Relaxed structures: P63/mmc Mg(0001) on Cmcm TaB(010)

6 cells of Mg(0001) on 5 of TaB(010), with [11-20] along [001]; the film is strained by +0.3% and +0.2% in the plane and +0.0% along its normal. The learned potential PET-MAD placed the film on the substrate, for up to three pairs of terminations. DFT then relaxed up to 6 Å on each side of the interface, with the rest of the substrate held and the rest of the film rigid, and the same atoms of each slab alone.

The interface (B30Mg30Ta30), relaxed in r2SCAN+rVV10:
90
Lattice="3.1503 0 0 0 16.3643 0 0 0 38.4" pbc="T T F"
Ta 0.785 -0.001 7.275
Ta 0.785 3.272 7.275
Ta 0.785 6.545 7.275
Ta 0.785 9.818 7.275
Ta 0.785 13.091 7.275
B 2.361 1.633 8.031
B 2.361 4.906 8.031
B 2.361 8.179 8.031
B 2.361 11.451 8.031
B 2.361 14.724 8.031
B 0.786 1.635 9.009
B 0.786 4.908 9.009
B 0.786 8.181 9.009
B 0.786 11.453 9.009
B 0.786 14.726 9.009
Ta 2.364 3.271 9.769
Ta 2.364 6.544 9.769
Ta 2.364 9.816 9.769
Ta 2.364 13.089 9.769
Ta 2.364 16.362 9.769
Ta 0.788 1.637 11.575
Ta 0.788 4.91 11.575
Ta 0.788 8.183 11.575
Ta 0.788 11.456 11.575
Ta 0.788 14.729 11.575
B 2.363 0 12.303
B 2.363 3.273 12.303
B 2.363 6.546 12.303
B 2.363 9.819 12.303
B 2.363 13.091 12.303
B 0.788 0 13.348
B 0.788 3.273 13.348
B 0.788 6.546 13.348
B 0.788 9.819 13.348
B 0.788 13.091 13.348
Ta 2.363 1.638 14.068
Ta 2.363 4.913 14.082
Ta 2.363 8.179 14.083
Ta 2.363 11.452 14.071
Ta 2.363 14.727 14.063
Ta 0.787 3.27 15.915
Ta 0.788 6.546 15.945
Ta 0.788 9.82 15.921
Ta 0.787 13.093 15.9
Ta 0.787 16.359 15.894
B 2.362 1.616 16.652
B 2.363 4.906 16.718
B 2.363 8.186 16.723
B 2.363 11.469 16.669
B 2.363 14.729 16.658
B 0.787 1.607 17.633
B 0.787 11.478 17.648
B 0.787 14.731 17.636
B 0.787 4.9 17.689
B 0.788 8.188 17.688
Ta 2.362 3.207 18.416
Ta 2.363 9.871 18.442
Ta 2.363 13.117 18.423
Ta 2.362 16.346 18.427
Ta 2.363 6.546 18.523
Mg 0.787 1.515 20.418
Mg 0.787 4.452 20.434
Mg 0.789 11.614 20.401
Mg 0.786 14.733 20.422
Mg 0.786 8.624 20.533
Mg 2.361 6.474 21.458
Mg 2.355 2.73 23.134
Mg 2.352 13.584 23.12
Mg 0.776 16.339 23.357
Mg 0.773 10.934 23.476
Mg 2.348 8.311 23.574
Mg 0.781 5.401 23.654
Mg 2.351 0.914 26.02
Mg 0.776 3.642 26.02
Mg 2.351 6.369 26.02
Mg 0.776 9.097 26.02
Mg 2.351 11.824 26.02
Mg 0.776 14.551 26.02
Mg 0.776 0.003 28.614
Mg 2.351 2.731 28.614
Mg 0.776 5.458 28.614
Mg 2.351 8.185 28.614
Mg 0.776 10.913 28.614
Mg 2.351 13.64 28.614
Mg 2.35 0.914 31.228
Mg 0.775 3.641 31.228
Mg 2.35 6.369 31.228
Mg 0.775 9.096 31.228
Mg 2.35 11.823 31.228
Mg 0.775 14.551 31.228

The strained slab of P63/mmc Mg(0001) alone (Mg30), relaxed in r2SCAN+rVV10:
30
Lattice="3.1503 0 0 0 16.3643 0 0 0 24" pbc="T T F"
Mg 2.341 0.895 6.794
Mg 0.766 3.619 6.8
Mg 2.342 6.346 6.795
Mg 0.766 9.073 6.796
Mg 2.341 11.801 6.798
Mg 0.769 14.53 6.801
Mg 2.341 2.706 9.412
Mg 0.767 5.437 9.41
Mg 2.342 8.165 9.41
Mg 0.772 10.89 9.41
Mg 2.345 13.617 9.412
Mg 0.765 16.344 9.408
Mg 2.344 0.89 11.997
Mg 0.769 3.618 11.997
Mg 2.344 6.345 11.997
Mg 0.769 9.073 11.997
Mg 2.344 11.8 11.997
Mg 0.769 14.527 11.997
Mg 2.344 2.707 14.591
Mg 0.769 5.434 14.591
Mg 2.344 8.162 14.591
Mg 0.769 10.889 14.591
Mg 2.344 13.616 14.591
Mg 0.769 16.344 14.591
Mg 2.343 0.89 17.206
Mg 0.768 3.617 17.206
Mg 2.343 6.345 17.206
Mg 0.768 9.072 17.206
Mg 2.343 11.799 17.206
Mg 0.768 14.527 17.206

The interface (B30Mg30Ta30), relaxed in r2SCAN+rVV10:
90
Lattice="3.1503 0 0 0 16.3643 0 0 0 38.4" pbc="T T F"
B 0.791 -0.001 7.313
B 0.791 3.272 7.313
B 0.791 6.545 7.313
B 0.791 9.818 7.313
B 0.791 13.091 7.313
Ta 2.366 1.635 7.689
Ta 2.366 4.908 7.689
Ta 2.366 8.181 7.689
Ta 2.366 11.454 7.689
Ta 2.366 14.727 7.689
Ta 0.788 -0.001 9.592
Ta 0.788 3.272 9.592
Ta 0.788 6.545 9.592
Ta 0.788 9.817 9.592
Ta 0.788 13.09 9.592
B 2.363 1.635 10.271
B 2.363 4.908 10.271
B 2.363 8.181 10.271
B 2.363 11.454 10.271
B 2.363 14.727 10.271
B 0.787 1.636 11.353
B 0.787 4.909 11.353
B 0.787 8.182 11.353
B 0.787 11.455 11.353
B 0.787 14.727 11.353
Ta 2.363 0 12.072
Ta 2.363 3.273 12.072
Ta 2.363 6.546 12.072
Ta 2.363 9.819 12.072
Ta 2.363 13.091 12.072
Ta 0.787 1.626 13.875
Ta 0.787 4.908 13.857
Ta 0.787 8.195 13.876
Ta 0.788 11.45 13.879
Ta 0.788 14.73 13.876
B 2.363 0.003 14.611
B 2.362 3.254 14.581
B 2.362 6.563 14.579
B 2.363 9.818 14.616
B 2.363 13.088 14.604
B 0.788 0.002 15.713
B 0.787 3.26 15.692
B 0.787 6.557 15.689
B 0.788 9.817 15.719
B 0.788 13.089 15.701
Ta 2.362 4.908 16.31
Ta 2.362 1.636 16.414
Ta 2.362 8.182 16.412
Ta 2.363 11.451 16.404
Ta 2.363 14.729 16.391
Ta 0.786 3.319 18.231
Ta 0.787 6.501 18.202
Ta 0.791 13.092 18.194
Ta 0.786 0.007 18.267
Ta 0.786 9.803 18.301
B 2.362 4.912 18.557
B 2.36 8.151 18.841
B 2.365 11.473 18.789
B 2.364 14.714 18.754
B 2.361 1.653 18.86
Mg 2.39 13.159 20.734
Mg 0.777 2.055 20.824
Mg 2.35 4.847 20.793
Mg 0.777 7.767 20.796
Mg 2.35 15.968 20.792
Mg 2.349 10.264 20.852
Mg 0.767 14.735 23.226
Mg 0.765 3.906 23.335
Mg 2.338 6.639 23.337
Mg 2.341 1.17 23.402
Mg 0.757 9.345 23.38
Mg 2.319 12.028 23.446
Mg 0.759 2.064 25.915
Mg 2.334 4.791 25.915
Mg 0.759 7.519 25.915
Mg 2.334 10.246 25.915
Mg 0.759 12.973 25.915
Mg 2.334 15.701 25.915
Mg 2.334 1.153 28.509
Mg 0.759 3.88 28.509
Mg 2.334 6.607 28.509
Mg 0.759 9.335 28.509
Mg 2.334 12.062 28.509
Mg 0.759 14.79 28.509
Mg 0.758 2.063 31.123
Mg 2.333 4.791 31.123
Mg 0.758 7.518 31.123
Mg 2.333 10.246 31.123
Mg 0.758 12.973 31.123
Mg 2.333 15.7 31.123
